Relaxed crystal structures

Mo3B2S9 (P-62m), relaxed in r2SCAN+rVV10:
{"group": "P-62m", "cell": {"a": 5.476, "c": 9.715}, "sites": [["Mo", "3f", 0.3333, 0, 0], ["S", "6i", 0.6668, 0, 0.1606], ["B", "2d", "1/3", "2/3", 0.5], ["S", "3g", 0.3331, 0, 0.5]]}

Be3Mo4S11 (P-6), relaxed in r2SCAN+rVV10:
{"group": "P-6", "cell": {"a": 6.22, "c": 10.184}, "sites": [["Mo", "1a", 0, 0, 0], ["Mo", "3j", 0.5013, 0.0002, 0], ["S", "2i", "2/3", "1/3", 0.1553], ["S", "6l", 0.165, 0.3334, 0.1547], ["Be", "3k", 0.333, -0.0003, 0.5], ["S", "3k", 0.6665, 0.0011, 0.5]]}

Ge3Mo4S11 (P3), relaxed in r2SCAN+rVV10:
{"group": "P3", "cell": {"a": 6.278, "c": 11.219}, "sites": [["Mo", "1a", 0, 0, 0], ["Mo", "3d", 0.4999, 0.0003, 0], ["S", "1c", "2/3", "1/3", 0.1402], ["S", "1c", "2/3", "1/3", 0.8598], ["S", "3d", 0.1679, 0.3335, 0.1394], ["S", "3d", 0.1662, 0.3334, 0.8604], ["Ge", "3d", 0.3349, 0.0014, 0.444], ["S", "3d", 0.6668, 0.0002, 0.5587]]}

Mo4As2S11 (P3), relaxed in r2SCAN+rVV10:
{"group": "P3", "cell": {"a": 6.308, "c": 10.901}, "sites": [["Mo", "1a", 0, 0, 0], ["Mo", "3d", 0.5004, 0.0003, 0.0005], ["S", "1c", "2/3", "1/3", 0.1445], ["S", "1c", "2/3", "1/3", 0.8567], ["S", "3d", 0.166, 0.3328, 0.1433], ["S", "3d", 0.1662, 0.3338, 0.8571], ["As", "1a", 0, 0, 0.4211], ["As", "1b", "1/3", "2/3", 0.4216], ["S", "3d", 0.2823, 0.3331, 0.5295]]}
